Relaxed crystal structures

Cu2CdSiS4 (Pmn21), relaxed in r2SCANh:
{"group": "Pmn2_1", "cell": {"a": 7.615, "b": 6.449, "c": 6.239}, "sites": [["Cu", "4b", 0.2482, 0.1758, 0], ["Cd", "2a", 0, 0.3466, 0.496], ["Si", "2a", 0, 0.6807, 0.9935], ["S", "2a", 0, 0.3609, 0.903], ["S", "2a", 0, 0.7073, 0.3351], ["S", "4b", 0.2233, 0.8395, 0.8667]]}

RbLuZnSe3 (Cmcm), relaxed in r2SCANh:
{"group": "Cmcm", "cell": {"a": 4.077, "b": 15.313, "c": 10.768}, "sites": [["Rb", "4c", 0, 0.2555, 0.25], ["Lu", "4a", 0, 0, 0], ["Zn", "4c", 0, 0.5384, 0.25], ["Se", "4c", 0, 0.9406, 0.25], ["Se", "8f", 0, 0.3796, 0.5578]]}

Zn2Al2S5 (P21), relaxed in r2SCANh:
{"group": "P2_1", "cell": {"a": 6.507, "b": 6.143, "c": 9.893, "beta": 109.21}, "sites": [["Zn", "2a", 0.0305, 0, 0.3891], ["Zn", "2a", 0.2391, 0.9865, 0.8079], ["Al", "2a", 0.1614, 0.4997, 0.0002], ["Al", "2a", 0.3711, 0.4973, 0.3968], ["S", "2a", 0.0409, 0.6151, 0.401], ["S", "2a", 0.1633, 0.1303, 0.0037], ["S", "2a", 0.2431, 0.6118, 0.8098], ["S", "2a", 0.3761, 0.1291, 0.4061], ["S", "2a", 0.427, 0.6223, 0.1986]]}

Cu2MgSnSe4 (I-4), relaxed in r2SCANh:
{"group": "I-4", "cell": {"a": 5.749, "c": 11.587}, "sites": [["Cu", "2a", 0, 0, 0], ["Cu", "2c", 0, 0.5, 0.25], ["Mg", "2b", 0, 0, 0.5], ["Sn", "2d", 0, 0.5, 0.75], ["Se", "8g", 0.23, 0.2487, 0.1245]]}

Cu2MgSnSe4 (I-42m), relaxed in r2SCANh:
{"group": "I-42m", "cell": {"a": 5.797, "c": 11.398}, "sites": [["Mg", "2a", 0, 0, 0], ["Sn", "2b", 0, 0, 0.5], ["Cu", "4d", 0, 0.5, 0.25], ["Se", "8i", 0.2515, 0.2515, 0.1359]]}

AsSe2 (C2), relaxed in r2SCANh:
{"group": "C2", "cell": {"a": 15.197, "b": 4.362, "c": 12.188, "beta": 119.72}, "sites": [["As", "4c", 0.1387, 0.0651, 0.4541], ["As", "4c", 0.1765, 1, 0.0474], ["Se", "4c", 0.0319, 0.336, 0.9301], ["Se", "4c", 0.0871, 0.4016, 0.5706], ["Se", "4c", 0.1816, 0.8608, 0.8616], ["Se", "4c", 0.2073, 0.4249, 0.3606]]}
